Relaxed structures: GaSr on amorphous SiO2

The learned potential PET-MAD made the oxide and the electrode by melting and quenching. DFT then relaxed the atoms toward forces of 0.1 eV/Å.

A periodic stack of oxide and electrode (Ga16O68Si34Sr16), relaxed in r2SCAN:
134
Lattice="10.5 0 0 0 10.5 0 0 0 24.0185" pbc="T T T"
O 3.809 8.106 0.046
Si 5.499 1.647 0.102
O 1.806 3.602 0.107
O 6.424 8.361 0.282
O 4.202 2.533 0.42
Si 2.247 7.738 0.351
O 8.902 9.431 0.441
O 1.841 6.173 0.507
Si 4.985 9.088 0.561
O 8.469 3.607 0.654
Si 7.806 8.478 1.121
Si 2.879 3.042 1.15
O 6.624 1.788 1.268
O 8.526 7.024 1.396
O 1.869 8.579 1.681
Si 7.965 2.537 1.79
O 2.188 1.799 1.934
O 9.108 1.416 2.154
O 4.802 9.256 2.167
O 3.257 4.164 2.261
O 7.383 8.982 2.608
Si 8.751 6.515 2.89
O 0.109 9.761 3.096
O 7.579 3.248 3.227
O 9.72 5.187 3.183
Si 1.632 9.115 3.192
Si 5.933 9.324 3.305
Si 9.808 0.642 3.405
Si 2.028 1.499 3.503
O 7.354 6.27 3.704
O 2.49 10.445 3.706
Si 3.617 4.012 3.829
O 6.158 0.323 3.895
O 0.477 1.631 4.021
O 5.095 3.4 3.966
O 9.685 7.403 3.971
O 2.048 7.882 4.183
O 2.688 2.731 4.383
Si 6.587 3.308 4.511
O 3.467 5.464 4.523
O 5.523 8.376 4.524
O 8.75 0.416 4.594
Si 10.152 5.935 4.606
Si 7.221 0.531 5.11
O 1.081 5.671 5.216
Si 2.462 6.616 5.177
Si 7.453 6.003 5.317
O 6.924 2.079 5.553
O 6.745 4.563 5.559
O 9.019 5.669 5.752
Si 5.81 8.539 6.187
O 7.031 9.824 6.166
O 6.984 7.219 6.252
Sr 1.115 2.461 6.611
O 2.842 7.041 6.645
Sr 8.987 8.592 7.314
Sr 7.563 3.396 7.984
Sr 3.325 9.153 7.987
Ga 9.584 1.005 8.692
Sr 2.723 5.459 8.715
Ga 3.704 2.37 8.782
Ga 1.573 1.052 9.396
Ga 0.074 3.451 9.577
Ga 9.712 5.865 9.674
Ga 5.513 2.997 10.338
Sr 6.586 6.714 10.517
Sr 7.12 0.194 10.641
Sr 0.118 8.884 10.594
Ga 3.207 7.817 11.013
Ga 0.018 1.466 11.426
Ga 1.345 6.057 11.429
Sr 3.423 0.879 11.878
Ga 1.485 3.504 11.991
Sr 8.151 3.512 12.29
Ga 9.411 6.397 12.348
Sr 4.074 4.885 12.795
Ga 8.456 8.551 13.007
Ga 4.458 8.274 13.109
Ga 9.225 0.377 13.356
Ga 6.526 6.969 13.758
Ga 0.651 5.221 13.91
Sr 1.338 8.367 13.98
Sr 0.712 2.237 14.833
Sr 6.492 10.127 14.981
Sr 8.717 6.05 15.654
Sr 4.64 6.79 16.361
O 3.106 0.243 17.594
Si 4.273 9.536 17.901
O 7.813 0.895 18.168
O 4.59 4.946 18.306
O 9.892 9.594 18.306
O 5.51 0.093 18.432
O 3.025 2.768 18.371
O 5.881 7.152 18.365
O 5.681 2.702 18.68
Si 2.776 1.229 18.822
Si 6.412 1.304 18.964
Si 4.315 3.516 19.019
Si 8.53 10.212 19.025
O 1.229 0.968 19.208
Si 5.321 6.068 19.33
O 3.748 9.043 19.465
O 7.494 9.119 19.61
Si 0.277 10.233 19.562
O 9.432 0.371 20.247
O 3.706 1.011 20.16
O 6.421 5.25 20.305
O 4.04 6.357 20.361
O 6.997 1.445 20.5
O 0.924 9.087 20.5
O 3.961 3.773 20.591
Si 4.007 9.995 20.741
Si 6.883 8.862 21.104
O 5.522 9.763 21.318
Si 3.776 5.161 21.437
O 6.431 7.4 21.547
Si 7.476 1.98 21.948
Si 6.436 5.818 21.852
O 8.464 3.273 21.967
O 8.194 9.109 22.029
Si 1.365 9.365 22.045
O 2.897 9.888 21.95
O 2.306 5.214 22.123
O 5.012 5.322 22.515
O 0.158 10.277 22.669
O 6.094 2.257 22.752
O 8.298 0.977 22.919
O 7.666 5.478 22.859
O 1.394 8.104 23.041
Si 9.069 10.077 22.969
Si 8.756 4.308 23.199
O 10.28 4.913 23.172
Si 1.39 5.012 23.457
O 5.043 0.092 23.981

A periodic stack of oxide and electrode (Ga16O68Si34Sr16), relaxed in r2SCAN:
134
Lattice="10.5 0 0 0 10.5 0 0 0 24.87" pbc="T T T"
O 3.379 0.596 0.128
O 0.995 6.394 0.47
O 2.465 4.197 0.811
O 5.014 9.083 0.86
Si 6.454 8.355 1.013
O 7.593 9.481 1.305
Si 4.007 10.235 1.319
O 9.766 8.132 1.583
Si 0.261 6.884 1.85
O 9.8 0.354 2.011
O 1.463 1.983 1.991
O 2.725 9.551 2.032
O 6.395 7.174 2.107
Si 2.36 3.332 2.189
Si 8.971 9.448 2.156
O 4.893 0.691 2.29
O 10.045 5.546 2.456
O 3.876 7.256 2.683
Si 0.137 1.476 2.832
O 3.776 2.97 2.902
O 1.322 7.455 2.938
Si 2.707 8.274 3.032
O 9.885 2.908 3.164
O 1.639 4.226 3.371
Si 5.338 6.9 3.36
Si 4.729 1.758 3.473
Si 10.497 4.39 3.511
O 8.57 9.322 3.699
O 6.103 2.41 4.013
O 5.198 5.482 4.013
O 0.611 0.774 4.218
O 5.66 8.089 4.434
O 2.894 8.903 4.508
O 3.909 1.015 4.694
O 7.743 4.576 4.709
O 10.248 4.917 5.02
O 8.771 7.095 4.987
Si 6.936 3.25 5.206
Si 8.674 8.703 5.185
Sr 3.71 4.451 5.383
Si 3.428 10.108 5.433
Si 8.788 5.554 5.516
Si 0.489 0.175 5.724
O 10.082 9.325 5.778
O 7.975 2.178 5.891
Si 5.85 8.246 6.087
O 7.359 9.115 6.065
O 5.808 3.589 6.317
O 4.718 9.647 6.314
O 2.061 10.489 6.273
O 10.443 1.259 6.769
O 8.593 5.529 7.089
Sr 6.099 1.125 7.28
Si 9.006 2.053 7.403
Sr 6.401 5.298 8.116
Sr 10.406 4.884 8.535
Sr 1.708 1.151 8.755
Ga 3.464 3.933 9.204
Ga 2.668 6.337 10.07
Ga 1.535 8.62 10.097
Sr 8.642 0.091 10.245
Ga 5.834 2.639 10.245
Sr 4.701 9.177 10.473
Ga 10.253 2.751 10.972
Ga 7.97 3.703 11.029
Ga 3.612 2.212 11.365
Ga 1.846 4.094 11.454
Sr 5.186 5.314 12.148
Sr 9.946 6.848 12.086
Ga 2.71 7.608 12.343
Sr 1.376 0.104 12.689
Ga 6.983 8.262 12.835
Sr 6.191 1.378 13.191
Ga 4.594 8.889 13.674
Ga 8.806 9.76 13.788
Ga 3.103 3.055 13.907
Ga 2.15 5.459 13.971
Sr 10.17 3.295 14.354
Ga 2.029 8.048 14.713
Ga 6.597 8.838 15.428
Sr 9.712 7.407 16.01
Sr 3.657 0.276 16.064
Sr 4.671 6.379 16.076
O 10.259 2.059 16.429
Sr 8.179 0.797 16.658
Si 0.325 2.106 17.905
O 1.982 2.168 18.022
Si 9.655 4.821 18.179
O 10.348 0.621 18.543
O 4.384 1.223 18.534
O 7.949 4.614 18.459
O 5.411 5.943 18.614
O 10.229 3.335 18.758
O 9.922 8.421 18.872
Si 3.244 2.405 18.982
O 3.812 3.908 19.059
Si 6.951 5.563 19.264
O 10.084 5.802 19.543
O 7.745 6.933 19.635
Si 10.226 9.895 19.582
Si 4.669 5.054 19.844
Si 9.358 7.184 19.864
Si 4.322 0.613 20.092
O 3.676 9.641 20.263
O 3.165 1.752 20.486
O 6.153 4.719 20.47
O 1.054 9.783 20.502
O 8.874 10.125 20.475
O 5.699 0.778 20.913
O 3.714 5.726 20.945
Si 2.405 9.366 21.281
O 9.553 7.804 21.378
O 2.365 7.813 21.722
Si 8.647 9.118 21.755
O 7.156 8.52 21.889
O 9.934 2.141 22.154
Si 3.397 6.669 22.243
Si 5.827 0.896 22.55
O 2.665 10.273 22.587
O 4.777 7.426 22.654
O 7.295 1.5 22.929
O 4.507 1.739 23.006
Si 6.027 8.381 23.044
O 9.07 10.089 23.001
Si 8.905 1.226 23.112
O 5.579 9.938 23.214
O 2.728 5.78 23.443
Si 3.092 1.049 23.492
O 1.835 2.053 23.476
Si 0.326 2.63 23.488
O 0.561 4.205 23.84
O 9.694 1.842 24.444
O 6.715 7.788 24.376
Si 1.7 5.15 24.565

A periodic stack of oxide and electrode (Ga16O68Si34Sr16), relaxed in r2SCAN:
134
Lattice="10.5 0 0 0 10.5 0 0 0 24.7321" pbc="T T T"
Si 2.457 5.42 0.129
Si 1.157 9.635 0.286
O 0.121 2.14 0.363
O 0.884 5.607 0.524
Si 10.325 6.843 0.544
O 0.661 8.19 0.739
O 3.24 4.556 1.279
Si 3.285 2.926 1.451
O 5.649 8.226 1.473
O 1.212 0.093 1.585
O 9.225 6.823 1.709
Si 0.664 1.605 1.811
O 4.567 2.259 2.159
O 1.931 2.506 2.253
O 6.322 0.15 2.439
Si 6.176 9.036 2.788
O 9.969 1.606 2.913
Si 5.607 1.462 3.112
Si 8.8 7.226 3.219
O 7.638 8.389 3.197
O 6.625 2.613 3.657
O 8.221 5.836 3.821
O 4.967 8.917 3.88
O 10.16 7.543 4.082
O 9.856 3.723 4.382
O 4.918 0.893 4.456
Si 9.78 2.107 4.45
O 3.776 4.644 4.747
Si 8.882 4.894 4.946
Si 4.336 9.964 4.983
O 2.719 10.294 5.075
Si 6.969 2.797 5.243
O 0.482 1.375 5.27
O 8.357 1.75 5.285
O 1.766 6.389 5.502
Si 0.258 7.05 5.561
O 7.642 4.197 5.702
Si 3.271 5.824 5.824
Si 1.974 1.002 5.933
O 2.921 2.315 5.861
Si 4.003 3.498 5.927
O 9.738 5.789 5.983
O 5.534 2.906 6.06
O 4.267 7.026 6.072
O 4.815 9.513 6.457
O 10.459 8.151 6.65
Si 5.475 7.911 6.986
Sr 9.708 10.325 7.041
O 3.481 4.638 7.065
O 1.597 0.532 7.408
Sr 8.495 7.001 7.98
Sr 3.299 9.583 8.596
Sr 3.548 4.602 9.601
Ga 8.494 9.684 9.942
Sr 0.787 1.519 10.116
Ga 0.428 5.889 10.142
Ga 0.506 8.74 10.262
Ga 4.183 1.465 10.806
Ga 2.531 7.345 10.883
Ga 8.841 7.3 11.069
Sr 8.057 4.007 11.333
Sr 5.942 8.547 11.619
Ga 0.742 4.108 12.034
Ga 7.78 0.658 12.083
Ga 9.856 9.792 12.321
Ga 2.832 2.776 12.51
Ga 0.494 6.835 12.78
Sr 2.466 9.838 12.967
Ga 8.473 6.395 13.41
Sr 3.469 5.732 13.569
Sr 5.501 1.782 13.944
Sr 9.933 1.964 14.311
Ga 7.579 4.399 14.683
Ga 4.901 8.676 14.713
Ga 6.329 6.654 14.807
Sr 8.099 9.288 15.022
Ga 2.616 2.89 15.172
Sr 0.157 5.332 15.667
O 8.873 0.742 16.205
Sr 3.469 0.147 16.895
Sr 5.114 4.387 16.916
Si 9.021 1.055 17.746
O 9.624 2.6 17.962
O 10.133 10.483 18.392
O 10.391 7.713 18.489
O 0.244 4.992 18.595
O 7.668 0.981 18.656
Si 6.174 1.745 18.78
O 5.074 0.368 18.868
Si 10.084 3.553 19.143
Si 10.208 9.159 19.3
Si 0.403 6.438 19.382
O 3.571 8.895 19.781
O 1.914 6.787 19.872
O 8.8 9.023 20.05
O 0.606 2.739 20.124
Si 4.812 9.881 20.13
O 8.874 4.045 20.188
O 0.997 9.193 20.32
O 6.163 9.076 20.484
O 6.185 2.006 20.624
Si 2.304 8.224 20.556
O 9.965 6.352 20.722
Sr 6.057 4.516 20.789
Si 7.64 9.066 21.131
O 4.345 0.303 21.401
Si 9.405 5.008 21.419
Si 0.577 2.766 21.745
Si 5.266 1.55 21.88
O 7.729 7.753 22.054
O 2.672 8.009 22.12
O 7.87 10.34 22.091
O 0.117 4.273 22.184
O 1.997 2.337 22.335
O 4.468 2.928 22.313
O 9.998 1.791 22.43
O 8.111 5.278 22.38
Si 3.118 3.057 23.228
Si 8.052 6.712 23.214
O 5.969 1.122 23.276
Si 7.293 0.25 23.545
O 2.696 4.591 23.476
Si 3.281 8.172 23.615
O 4.88 8.39 23.597
Si 9.913 1.234 23.943
O 9.514 6.87 23.866
O 0.101 10.267 23.963
O 8.354 1.166 24.327
O 6.867 6.791 24.308
O 2.602 9.461 24.32
O 7.096 9.424 24.433
O 3.063 6.877 24.562
O 3.269 2.323 24.66
Si 6.084 8.188 24.658

A periodic stack of oxide and electrode (Ga16O68Si34Sr16), relaxed in r2SCAN:
134
Lattice="10.5 0 0 0 10.5 0 0 0 24.0589" pbc="T T T"
Si 7.576 3.916 0.277
O 6.295 4.901 0.343
O 3.788 8.837 0.302
O 0.352 2.697 0.648
Si 4.829 5.399 0.83
O 8.914 4.592 0.886
O 2.919 2.145 0.971
O 9.138 9.663 0.981
O 7.31 2.579 1.169
O 0.923 5.19 1.264
Si 10.318 4.016 1.421
O 4.872 6.809 1.654
Si 3.779 8.019 1.72
O 4.21 4.274 1.808
O 2.332 7.333 1.866
O 10.228 7.46 1.957
Si 3.784 2.759 2.193
Si 1.015 6.521 2.174
Si 9.646 8.924 2.318
O 5.107 1.835 2.355
Si 6.648 2.235 2.609
O 10.158 3.759 3.029
O 3.951 9.014 2.959
O 8.342 8.769 3.242
O 0.24 9.756 3.156
O 7.446 1.054 3.411
O 2.929 2.792 3.538
O 6.677 3.545 3.597
O 1.02 5.966 3.729
O 7.521 6.283 3.701
Si 7.419 7.86 4.145
Si 0.234 4.612 4.272
O 6.04 8.563 4.329
O 1.052 1.291 4.543
Si 4.499 9.07 4.499
Si 0.351 10.363 4.675
O 4.536 0.139 4.949
Si 2.149 2.433 4.928
Si 7.973 0.966 4.966
O 9.29 0.081 5.191
Si 6.835 3.395 5.213
O 1.242 3.81 5.21
O 9.575 5.239 5.223
Si 8.097 5.862 5.184
O 8.194 2.512 5.444
O 3.788 8.16 5.579
O 8.079 7.454 5.676
O 1.011 9.306 5.682
O 5.59 2.583 5.809
O 7.064 4.849 5.904
O 6.862 0.344 5.989
Si 5.255 1.002 6.129
O 3.026 2.102 6.175
Sr 1.863 6.895 6.162
O 4.875 0.695 7.644
Sr 8.554 9.11 7.608
Si 1.095 9.505 7.572
Sr 4.24 8.807 7.973
Sr 2.578 1.853 8.47
Ga 3.311 5.673 8.953
Sr 6.255 1.598 9.489
Sr 6.579 5.785 9.626
Sr 1.292 8.309 10.27
Ga 4.292 3.831 10.577
Ga 8.611 7.687 11.26
Ga 3.633 6.22 11.416
Ga 3.936 1.355 11.544
Ga 6.945 3.556 11.937
Sr 10.476 4.706 11.882
Sr 5.273 8.987 12.042
Sr 9.128 0.649 12.261
Ga 1.691 1.626 12.651
Ga 7.134 6.025 12.827
Ga 0.051 7.671 13.111
Ga 5.985 1.543 13.159
Ga 1.681 9.65 13.259
Ga 2.763 7.286 13.586
Ga 7.903 8.515 13.595
Sr 4.006 4.046 13.741
Ga 0.493 2.683 14.464
Ga 9.019 6.457 14.672
Ga 6.837 10.417 14.904
Sr 7.837 3.428 15.111
Sr 3.623 0.723 15.245
Sr 5.846 7.185 15.616
Sr 9.953 9.84 15.756
Sr 1.189 5.513 15.877
O 6.318 4.963 16.448
Si 3.604 3.383 17.2
O 2.564 2.132 17.938
Si 6.332 4.371 17.916
O 2.343 4.494 17.905
O 7.712 3.366 17.981
O 4.939 3.587 18.242
O 10.436 3.333 18.267
O 10.455 9.233 18.536
O 9.144 1.126 18.632
Si 1.555 3.232 18.608
Si 8.989 2.764 18.783
O 8.672 7.096 19.01
O 6.524 5.561 19.058
Si 9.911 0.018 19.505
Si 9.72 8.155 19.605
Si 7.496 6.45 19.972
O 1.602 3.137 20.226
O 8.739 3.037 20.354
O 9.001 9.45 20.363
O 0.524 0.645 20.502
O 0.193 7.382 20.647
O 6.858 7.746 20.723
O 8.174 5.531 21.108
O 2.46 5.319 21.236
Si 1.466 4.071 21.516
Si 8.824 4.121 21.548
O 10.399 4.382 21.837
O 5.157 9.55 21.943
O 3.512 7.571 21.963
Si 6.527 8.613 22.049
Si 0.755 0.205 22.067
O 1.339 9.207 22.097
Si 0.531 7.805 22.197
Si 2.838 6.224 22.514
O 9.821 0.264 22.8
O 7.976 3.552 22.804
O 7.577 9.547 22.805
O 2.081 3.532 22.905
Si 4.436 8.46 22.934
O 1.736 1.076 22.97
O 1.371 6.724 23.041
O 9.67 8.079 23.012
O 5.844 7.612 23.163
Si 9.036 9.513 23.443
O 3.796 5.591 23.641
Si 1.762 2.354 23.951

A periodic stack of oxide and electrode (Ga16O68Si34Sr16), relaxed in r2SCAN:
134
Lattice="10.5 0 0 0 10.5 0 0 0 24.4746" pbc="T T T"
O 5.375 4.043 0.111
O 1.157 1.436 0.502
Si 0.666 5.72 0.536
O 7.426 9.434 0.513
Si 0.269 2.807 0.664
O 4.264 8.118 0.662
O 0.953 4.208 1.078
O 0.637 9.4 1.071
Si 5.319 4.93 1.451
O 6.591 6.014 1.541
O 3.908 5.705 1.643
O 0.393 6.803 1.727
O 9.639 2.559 1.815
Si 3.883 7.307 2.02
Si 7.423 9.772 2.079
Si 0.925 8.264 2.196
O 6.047 0.147 2.349
O 2.489 7.976 2.522
O 8.828 10.483 2.529
O 5.893 4.154 2.811
O 8.617 4.725 2.871
Si 7.11 5.284 2.92
O 7.303 8.535 3.131
Si 9.398 3.362 3.188
O 4.898 7.379 3.267
O 0.176 8.874 3.534
Si 9.927 10.318 3.728
Si 5.387 0.31 3.803
O 0.591 0.996 3.828
O 0.335 3.621 3.923
O 3.974 1.065 4.01
Si 6.243 7.762 4.113
O 7.033 6.253 4.2
O 8.548 2.515 4.282
O 5.206 9.377 4.589
O 6.472 1.071 4.721
Si 0.846 2.333 4.768
O 9.109 0.041 5.144
O 2.344 2.64 5.287
Si 3.46 1.451 5.524
Si 8.861 1.605 5.604
O 6.416 7.866 5.798
O 10.353 2.142 6.093
Si 6.214 1.241 6.31
Si 5.193 8.916 6.349
O 2.716 0.368 6.407
O 4.782 2.043 6.383
O 7.69 1.839 6.733
Sr 8.222 6.529 6.842
O 6.022 10.28 7.014
Sr 2.183 8.761 7.499
Sr 1.975 2.109 8.284
Ga 0.984 5.845 9.397
Sr 6.115 9.799 9.688
Ga 7.785 6.222 9.891
Sr 4.571 5.73 10.064
Ga 2.746 10.223 10.297
Sr 8.839 3.174 10.365
Ga 2.189 7.807 10.715
Sr 9.713 8.851 10.754
Ga 1.911 3.933 10.889
Ga 0.857 1.301 11.107
Sr 4.312 2.16 12.006
Ga 4.479 8.607 11.99
Ga 9.118 5.882 12.119
Ga 6.809 7.222 12.093
Ga 7.255 1.169 12.177
Ga 1.236 6.159 12.33
Ga 6.838 4.492 12.649
Ga 9.602 0.719 13.08
Ga 7.691 9.245 13.304
Sr 1.853 9.486 13.387
Sr 0.521 3.402 13.82
Ga 5.294 10.298 13.799
Sr 4.353 6.412 14.249
Sr 8.148 6.092 15.252
Sr 7.2 2.301 15.377
Ga 6.47 8.879 15.726
Sr 9.666 9.827 15.926
Sr 3.737 0.065 16.598
O 7.324 4.392 16.876
Si 0.158 4.077 17.041
O 0.916 5.59 17.379
O 1.252 2.848 17.561
O 9.505 3.924 18.266
Si 7.955 4.428 18.346
O 2.046 0.411 18.519
O 1.831 7.983 18.529
Si 9.297 0.603 18.627
O 10.267 9.623 18.573
Si 1.374 6.375 18.725
Sr 6.954 8.442 18.803
Si 1.325 1.942 18.902
O 8.068 5.955 18.996
Si 1.307 9.461 19.072
O 2.619 5.479 19.334
O 10.4 1.499 19.51
O 7.068 3.59 19.457
O 0.132 6.391 19.742
O 8.101 0.19 19.757
O 2.112 2.83 20.016
O 4.494 3.711 20.086
Si 9.081 6.588 20.183
Si 2.949 4.199 20.293
O 8.563 8.053 20.357
Si 5.96 3.177 20.56
O 1.712 9.56 20.637
O 6.162 1.56 20.82
Si 7.57 0.781 21.163
O 8.953 5.733 21.572
O 8.655 1.818 21.785
O 2.58 4.765 21.795
O 6.106 3.824 22.028
O 1.689 7.374 22.012
Si 1.935 8.987 22.122
O 7.419 10.161 22.329
Si 2.549 6.134 22.654
O 3.425 9.151 22.776
O 4.08 6.626 22.871
Si 8.676 6.173 23.095
O 5.913 8.359 23.125
O 0.969 9.873 23.066
O 8.432 7.771 23.261
Si 8.866 1.96 23.375
Si 7.363 8.963 23.425
Si 6.623 3.907 23.536
Si 4.409 8.079 23.516
O 7.454 5.274 23.631
O 10.043 3.021 23.703
O 7.471 2.571 23.966
O 9.914 5.795 24.042
O 9.408 0.567 24.075
O 1.993 6.047 24.167
Si 0.435 0.057 24.423

A periodic stack of oxide and electrode (Ga16O68Si34Sr16), relaxed in r2SCAN:
134
Lattice="10.5 0 0 0 10.5 0 0 0 22.9893" pbc="T T T"
Si 3.63 6.254 0.098
O 9.037 3.386 0.278
O 2.953 4.788 0.336
Si 6.437 5.201 0.335
O 5.417 9.65 0.405
O 8.012 9.747 0.42
O 1.032 3.005 0.846
Si 4.161 0.064 0.92
O 0.653 5.634 1.067
O 9.871 0.984 1.175
Si 0.068 7.13 1.202
Si 10.021 2.59 1.274
Si 1.691 4.42 1.284
O 2.883 9.613 1.26
O 3.354 7.051 1.466
Si 8.669 0.006 1.694
O 9.06 6.965 1.687
O 6.804 5.569 1.863
Si 2.602 8.288 2.126
O 1.014 7.977 2.232
O 4.453 0.869 2.292
O 7.513 0.913 2.4
Si 7.84 6.534 2.657
O 9.635 3.118 2.753
O 1.936 4.194 2.873
O 9.288 9.569 2.868
O 7.257 7.896 3.302
O 3.085 8.535 3.658
Si 4.38 1.188 3.913
O 8.354 5.59 3.865
Si 7.392 0.651 4.034
O 3.647 2.649 4.034
O 3.301 6.042 4.142
Si 2.185 3.262 4.182
Si 8.296 8.936 4.213
O 0.932 2.142 4.334
Si 9.816 2.613 4.273
O 5.937 1.294 4.47
O 0.364 6.057 4.561
O 8.724 1.494 4.653
Sr 1.179 10.04 4.777
O 3.556 0.237 4.885
Si 3.59 7.506 4.852
Si 1.908 5.841 5.026
Si 9.416 5.471 5.053
O 9.645 3.845 5.305
O 2.018 4.27 5.471
O 4.901 7.839 5.641
O 2.246 7.234 5.875
O 8.873 5.975 6.462
Sr 4.918 10.058 6.863
Sr 6.209 6.219 7.046
Sr 9.476 7.972 7.752
Sr 9.546 4.025 7.993
Ga 4.559 2.112 9.107
Sr 1.43 0.548 9.158
Sr 7.642 1.017 9.492
Ga 6.653 8.374 9.456
Ga 7.86 5.97 9.841
Ga 6.01 4.149 9.899
Sr 2.958 5.443 10.201
Ga 10.306 5.721 10.55
Ga 0.448 3.232 10.688
Ga 2.982 2.181 11.256
Ga 6.121 6.717 11.613
Ga 5.605 2.345 11.682
Sr 4.49 9.622 11.76
Sr 8.881 8.515 11.922
Ga 9.769 1.438 12.004
Ga 1.446 0.24 12.394
Ga 7.339 0.828 12.62
Sr 8.204 4.265 12.596
Ga 0.659 6.458 12.781
Ga 4.913 4.674 12.915
Ga 3.109 6.679 13.311
Sr 1.569 3.527 13.683
Ga 1.668 8.81 14.062
Sr 5.813 7.042 14.849
Sr 5.5 1.814 15.029
Sr 9.189 0.247 15.115
Sr 0.061 6.761 15.902
O 7.229 1.028 16.459
O 9.464 1.807 17.349
Si 6.829 8.57 17.361
O 1.816 1.855 17.607
O 6.207 6.99 17.659
Si 7.835 1.644 17.776
O 4.545 2.42 17.962
Si 0.298 1.979 18.245
O 7.091 3.051 18.178
O 1.046 6.001 18.213
O 5.848 9.546 18.431
Si 3.056 2.28 18.61
O 8.057 8.707 18.604
O 5.252 4.856 18.781
Si 5.646 3.295 18.858
O 0.163 3.485 18.892
O 2.696 3.812 19.007
Si 1.303 4.599 19.143
Si 6.054 6.232 19.075
O 7.748 0.785 19.17
O 0.269 0.784 19.314
O 2.969 7.535 19.261
Si 7.129 9.792 19.422
Si 1.521 6.916 19.555
O 7.466 5.736 19.704
O 3.15 1.347 19.92
O 0.63 8.098 20.144
O 5.337 7.189 20.189
O 5.452 2.8 20.409
O 1.499 5.541 20.466
Si 3.923 7.886 20.534
O 3.89 9.479 20.818
Si 0.173 0.647 20.909
O 7.834 3.005 21.015
Si 8.374 5.922 21.012
O 8.834 7.444 21.043
O 6.833 9.559 21.01
O 9.586 4.818 21.059
Si 3.125 0.358 21.2
O 9.666 9.937 21.27
O 10.293 2.139 21.41
Si 10.083 8.372 21.358
O 1.564 0.141 21.536
Si 6.419 2.671 21.71
Si 9.25 3.346 21.661
O 3.201 7.168 21.82
O 6.537 1.229 22.38
O 7.628 5.695 22.398
Si 6.709 10.135 22.515
O 3.754 0.951 22.587
O 0.181 7.945 22.795
O 6.072 3.669 22.94
O 5.19 6.092 22.9

A periodic stack of oxide and electrode (Ga16O68Si34Sr16), relaxed in r2SCAN:
134
Lattice="10.5 0 0 0 10.5 0 0 0 25.0382" pbc="T T T"
Si 7.074 8.604 0.025
O 1.919 7.008 0.178
O 6.452 7.116 0.152
O 4.926 4.921 0.392
Si 3.111 8.01 0.622
Si 4.817 3.371 0.851
O 9.001 3.454 0.94
O 6.333 2.849 1.015
Si 10.341 4.365 1.095
Si 5.496 6.251 1.135
O 1.186 3.517 1.42
O 4.218 7.19 1.467
O 2.616 9.223 1.547
O 7.108 9.338 1.454
Si 7.765 2.796 1.774
O 8.107 1.244 1.99
O 3.812 3.253 2.12
O 2.082 1.191 2.179
O 10.048 5.448 2.259
Si 2.269 2.784 2.37
O 6.352 5.824 2.427
Si 7.868 10.257 2.538
O 9.313 9.617 2.818
Si 2.423 10.23 2.782
O 7.561 3.564 3.178
Si 6.972 5 3.692
O 1.263 9.638 3.728
O 3.733 10.395 3.732
Si 9.86 5.936 3.793
O 1.964 3.175 3.904
O 10.294 7.472 3.915
O 6.994 10.289 3.894
Si 10.285 9.058 3.972
O 8.304 5.778 4.238
O 0.4 5.139 4.733
O 10.438 1.508 4.806
O 5.827 4.721 4.78
Si 1.771 4.349 5.022
O 3.09 5.231 5.125
Si 3.844 0.154 5.333
O 9.751 9.551 5.44
Si 6.707 -0.001 5.465
O 4.968 7.027 5.512
O 5.315 0.9 5.616
O 2.585 1.074 5.794
Si 4.658 5.419 5.842
Si 9.58 0.594 5.909
Si 1.154 1.795 5.905
O 7.979 0.856 6.1
O 6.456 9.115 6.236
O 3.846 9.299 6.178
O 1.381 3.357 6.311
Si 5.073 8.244 6.592
O 0.15 1.106 7.1
Sr 5.778 3.072 7.502
O 4.913 7.765 8.075
Sr 0.13 3.274 8.746
Sr 2.863 6.804 8.76
Sr 8.821 6.671 9.199
Ga 3.242 3.754 9.842
Ga 7.683 3.581 10.174
Ga 5.184 2.176 10.323
Sr 2.407 0.587 10.603
Sr 5.376 5.816 11.394
Ga 9.749 2.084 11.482
Ga 1.452 3.752 11.706
Ga 0.967 6.494 11.653
Ga 3.054 8.115 11.663
Sr 9.767 9.291 12.112
Ga 6.501 2.958 12.365
Sr 5.79 10.221 12.351
Ga 3.878 2.823 12.57
Sr 8.995 4.841 12.918
Ga 8.302 1.735 13.656
Ga 1.974 9.089 13.685
Ga 4.376 8.072 14.035
Sr 2.75 5.471 14.156
Sr 0.873 1.703 14.328
Ga 6.528 6.606 14.437
Ga 8.353 10.33 15.247
Sr 5.904 3.299 15.408
Ga 6.124 9.182 15.426
Sr 9.995 7.55 15.493
Ga 4.866 6.795 16.441
Sr 3.166 9.587 16.614
O 9.085 6.557 17.577
Sr 7.274 8.108 18.066
Sr 2.743 5.617 18.343
Si 0.536 8.518 18.288
O 0.638 1.834 18.665
O 0.026 4.51 18.726
Si 9.838 6.013 18.854
O 1.666 9.779 18.894
O 0.663 6.968 19.164
O 9.635 8.957 19.223
Si 10.393 3.064 19.441
Si 1.309 0.676 19.628
O 8.85 2.664 19.602
O 6.307 2.376 20.147
O 8.754 5.952 20.103
O 8.049 0.179 20.23
O 2.538 1.496 20.348
Si 7.809 1.754 20.423
O 3.466 6.741 20.609
O 6.339 6.974 20.606
Si 9.414 9.832 20.555
O 0.184 0.316 20.772
O 0.626 3.198 20.912
O 3.027 4.206 20.915
Si 2.168 2.82 21.239
Si 7.577 6.018 21.191
Si 4.901 7.181 21.363
O 6.871 4.627 21.541
Si 6.42 3.095 21.643
Si 3.19 5.574 21.808
O 4.845 8.676 21.93
O 9.153 8.989 21.887
O 7.75 2.193 22.023
O 5.11 2.897 22.524
O 4.629 5.991 22.497
O 8.146 6.672 22.55
O 2.527 2.454 22.766
O 2.006 5.662 22.88
Si 9.124 7.87 23.041
O 4.209 0.436 23.055
Si 3.996 2.005 23.294
O 0.12 7.351 23.3
Si 4.725 9.446 23.357
Si 1.055 6.283 24.06
O 6.172 9.502 24.058
O 3.694 8.634 24.286
O 8.55 8.482 24.419
O 0.144 5.134 24.733
O 4.088 2.399 24.832
